Relaxed surfaces of Ba3Zn2Ga (C2/c)

Miller indices refer to the conventional cell with roughly a = 10.8 Å, b = 11.4 Å, c = 7.1 Å, beta = 101.9°. A slab's termination, or an adsorbate's site, needn't be the most stable one. Unless it was free, the lattice is the bulk crystal's, which may come from another functional.

A (010) slab (12 Ba, 4 Ga and 8 Zn atoms), relaxed in r2SCAN:
24
Lattice="7.1036 0 0 2.0203 10.5451 0 0 0 24.6691" pbc="T T F"
Ba 1.776 0 7.892
Ba 4.812 3.47 7.903
Ba 7.863 7.075 7.903
Ga 5.328 0 9.063
Zn 1.265 3.519 9.107
Zn 4.307 7.026 9.107
Zn 6.862 1.745 9.989
Ga 2.786 5.273 10.043
Zn 5.814 8.8 9.989
Ba 3.281 1.781 11.246
Ba 6.338 5.273 11.224
Ba 2.291 8.764 11.246
Ba 6.832 1.781 13.423
Ba 2.786 5.273 13.445
Ba 5.843 8.764 13.423
Ga 6.338 5.273 14.626
Zn 3.31 1.745 14.68
Zn 2.262 8.8 14.68
Ga 1.776 0 15.606
Zn 4.817 3.519 15.562
Zn 7.859 7.026 15.562
Ba 5.328 0 16.777
Ba 1.26 3.47 16.766
Ba 4.312 7.075 16.766

A (130) slab (18 Ba, 6 Ga and 12 Zn atoms), relaxed in r2SCAN with the first 16 atoms held:
36
Lattice="7.1036 0 0 3.0304 16.7537 0 0 0 27.649" pbc="T T F"
Zn 8.875 12.657 11.626
Ba 8.358 16.391 11.633
Ba 4.831 3.657 12.547
Zn 4.313 7.401 12.566
Zn 5.821 9.353 12.779
Ba 5.303 13.096 12.798
Ba 1.776 0.363 13.712
Zn 1.259 4.097 13.72
Ga 2.786 6.038 13.971
Ba 2.289 9.739 13.97
Ga 5.328 0.76 14.85
Ba 8.855 13.813 14.851
Zn 6.855 2.701 15.101
Ba 6.338 6.435 15.109
Ba 5.841 10.455 16.023
Zn 5.323 14.198 16.042
Ba 10.065 16.479 7.857
Zn 3.39 0.251 8.963
Ba 6.803 13.466 9.099
Zn 5.06 2.042 9.46
Ba 3.77 10.279 10.22
Zn 3.318 13.936 10.206
Ba 1.444 2.714 10.317
Ga 4.799 15.948 10.55
Ba 7.79 7.111 11.336
Ga 7.347 10.688 11.319
Ba 3.382 3.066 16.301
Zn 6.83 16.164 16.314
Zn 2.282 10.948 17.175
Ba 2.611 7.242 17.341
Ga 3.752 12.934 17.529
Ba 3.285 16.517 17.451
Ga 6.044 7.916 18.146
Zn 7.746 9.66 18.556
Ba 7.335 13.323 18.588
Ba 4.129 10.233 19.748

A (131) slab (24 Ba, 8 Ga and 16 Zn atoms), relaxed in r2SCAN:
48
Lattice="9.7682 0 0 -0.0003 13.9443 0 0 0 25.66" pbc="T T F"
Ba 0.753 12.763 7.915
Ba 0.756 8.068 7.994
Ba 0.722 3.538 8.052
Zn 3.975 3.489 8.196
Zn 4.01 8.107 8.18
Ba 6.589 1.132 8.281
Ba 6.591 5.764 8.277
Ba 6.585 10.503 8.292
Ga 3.986 12.771 8.309
Zn 3.241 1.158 8.701
Zn 3.233 10.433 8.664
Ga 3.224 5.806 8.777
Ga 8.309 3.478 10.804
Zn 8.293 8.147 10.824
Zn 8.323 12.77 10.791
Ba 4.84 3.46 11.247
Ba 4.861 8.165 11.23
Ba 4.925 12.767 11.401
Ba 1.353 1.154 11.455
Zn 7.707 1.16 11.511
Zn 7.748 5.807 11.492
Ba 1.415 10.454 11.495
Ba 1.396 5.811 11.558
Ga 7.73 10.459 11.605
Zn 2.967 3.488 14.149
Ga 2.943 8.133 14.055
Ba 9.277 12.781 14.102
Ba 9.321 3.494 14.205
Ba 9.259 8.139 14.165
Zn 2.925 12.785 14.168
Ba 5.748 5.825 14.259
Ba 5.834 1.188 14.413
Ba 5.812 10.427 14.43
Zn 2.381 10.445 14.836
Ga 2.364 1.17 14.856
Zn 2.35 5.822 14.869
Ga 7.45 12.786 16.883
Zn 7.432 3.49 16.959
Zn 7.44 8.159 16.996
Ba 4.084 3.516 17.379
Ga 6.687 5.822 17.351
Ba 4.088 8.089 17.368
Ba 4.082 12.828 17.383
Zn 6.698 1.159 17.464
Zn 6.663 10.485 17.48
Ba 0.184 1.11 17.608
Ba 0.152 5.83 17.745
Ba 0.149 10.524 17.666

A (100) slab (12 Ba, 4 Ga and 8 Zn atoms), relaxed in r2SCAN:
24
Lattice="7.1036 0 0 0 11.0432 0 0 0 24.6288" pbc="T T F"
Ba 3.568 4.265 7.796
Ba 0.016 6.778 7.796
Zn 6.998 3.459 8.259
Zn 3.447 7.584 8.259
Ba 1.861 1.038 9.536
Ba 5.412 10.005 9.536
Ga 5.402 2.276 9.74
Ga 1.85 8.767 9.74
Zn 3.729 3.171 11.366
Zn 0.177 7.873 11.366
Ba 0.413 4.465 11.464
Ba 3.965 6.578 11.464
Ba 5.68 1.057 13.165
Ba 2.128 9.987 13.165
Zn 2.365 2.351 13.262
Zn 5.917 8.692 13.262
Ga 0.691 3.246 14.889
Ga 4.243 7.798 14.889
Ba 4.233 4.484 15.093
Ba 0.681 6.56 15.093
Zn 6.199 2.063 16.37
Zn 2.647 8.98 16.37
Ba 2.526 1.256 16.833
Ba 6.078 9.787 16.833
